Relaxed structures: In0.125Al0.6875Ga0.1875P0.625Sb0.375/Al0.5625Ga0.4375As on GaAs(001)

Each layer is strained to the substrate's lattice, and an alloy is one quasirandom cell.

Bulk In0.125Al0.6875Ga0.1875P0.625Sb0.375, strained in its (001) plane (11 Al, 3 Ga, 2 In, 10 P and 6 Sb atoms), relaxed in r2SCAN+rVV10:
32
Lattice="7.9917 0 0 0 7.9917 0 0 0 11.7217" pbc="T T T"
Al 3.971 3.979 0.458
Al 3.843 0.013 0.631
Al -0.001 3.954 0.754
Ga 0.19 0.041 0.921
Sb 5.953 0.086 2.195
Sb 5.902 3.88 2.216
P 2.092 0.009 2.288
Sb 2.067 4.018 2.282
Al 2.031 1.857 3.781
Al 2.023 6.163 3.802
In 5.991 5.99 3.935
Al 5.979 1.971 3.952
P 3.964 1.948 5.194
P 0.043 1.955 5.182
P 0.147 6.047 5.292
P 3.857 6.041 5.289
Al 0.16 3.971 6.508
Al 3.864 3.973 6.455
Al 3.982 0.021 6.597
Ga 0.008 0.035 6.654
P 2.033 0.099 7.917
P 2.045 3.878 7.913
P 5.941 0.01 7.975
Sb 5.975 4.01 8.005
Al 2.128 1.982 9.321
In 2.088 5.988 9.319
Al 5.839 1.832 9.483
Ga 5.857 6.17 9.484
Sb 0.05 1.933 10.886
P 3.92 1.941 10.884
P 4.012 6.046 10.967
Sb 7.939 6.058 11.008

A superlattice of the two layers (30 Al, 24 As, 15 Ga, 3 In, 15 P and 9 Sb atoms), relaxed in r2SCAN:
96
Lattice="7.9917 0 0 0 7.9917 0 0 0 34.5862" pbc="T T T"
Al 0.032 3.985 0.628
Al 3.946 3.987 0.649
Ga 0.141 0.006 0.775
Al 3.835 0.005 0.773
Sb 5.995 0.058 2.218
Sb 5.996 3.898 2.217
P 1.991 0.002 2.283
Sb 1.976 4.013 2.341
Al 1.985 1.84 3.798
Al 1.981 6.171 3.824
Al 6.012 1.974 3.943
In 6.021 5.978 3.968
P 3.967 1.945 5.162
P 0.035 1.951 5.227
P 0.149 6.049 5.35
P 3.854 6.044 5.273
Al 3.866 3.97 6.444
Al 0.162 3.968 6.543
Al 3.984 0.025 6.588
Ga 0.003 0.039 6.691
P 2.044 0.102 7.926
P 2.06 3.877 7.921
P 5.93 0.012 7.989
Sb 5.965 4.009 8.019
Al 2.138 1.982 9.329
In 2.089 5.988 9.331
Al 5.838 1.829 9.496
Ga 5.856 6.174 9.499
Sb 0.059 1.931 10.893
P 3.922 1.938 10.89
P 4.013 6.053 10.978
Sb 7.942 6.065 11.027
Al 3.982 3.979 12.171
Al 3.843 0.019 12.367
Al 7.987 3.952 12.482
Ga 0.213 0.049 12.668
Sb 5.955 0.108 13.919
Sb 5.895 3.867 13.939
Sb 2.082 4.015 13.98
P 2.113 0.011 14.052
Al 2.052 1.892 15.518
Al 2.048 6.126 15.531
In 5.976 5.995 15.623
Al 5.966 1.976 15.697
P 0.053 1.978 16.891
P 3.962 1.975 16.972
P 0.139 6.021 16.962
P 3.882 6.02 17.032
Al 0.058 3.989 18.223
Al 0.035 0.015 18.276
Al 3.973 0.011 18.33
Ga 3.943 3.989 18.288
As 6.013 3.998 19.625
As 1.989 0.023 19.741
As 6.012 0.002 19.676
As 1.979 3.975 19.73
Ga 6.003 2.012 21.084
Ga 1.994 5.991 21.116
Ga 6.003 5.983 21.082
Al 1.995 2.002 21.157
As 4.015 1.999 22.527
As 7.978 2 22.542
As 4.007 5.995 22.513
As 7.985 5.994 22.528
Ga 4.003 4.001 23.933
Ga 7.985 4.002 23.946
Al 4.006 7.989 23.941
Al 7.984 7.989 23.952
As 2.003 0 25.36
As 2.001 3.996 25.356
As 5.991 3.995 25.363
As 5.991 7.99 25.368
Al 1.999 2.003 26.78
Al 5.991 1.999 26.78
Al 1.998 5.988 26.776
Ga 5.991 5.988 26.779
As 3.999 2.003 28.201
As 7.986 2.005 28.197
As 3.998 5.988 28.198
As 7.987 5.986 28.195
Ga 4.012 4 29.634
Al 7.972 3.998 29.625
Al 3.999 7.988 29.605
Al 7.983 7.989 29.601
As 5.991 0 31.026
As 1.992 3.997 31.016
As 1.995 7.983 30.994
As 5.997 3.998 31.096
Al 1.999 1.985 32.4
Ga 1.995 5.997 32.425
Ga 5.989 1.96 32.493
Ga 5.989 6.034 32.495
As 0.049 1.961 33.858
As 3.942 1.961 33.869
As 0.032 6.028 33.882
As 3.956 6.026 33.889
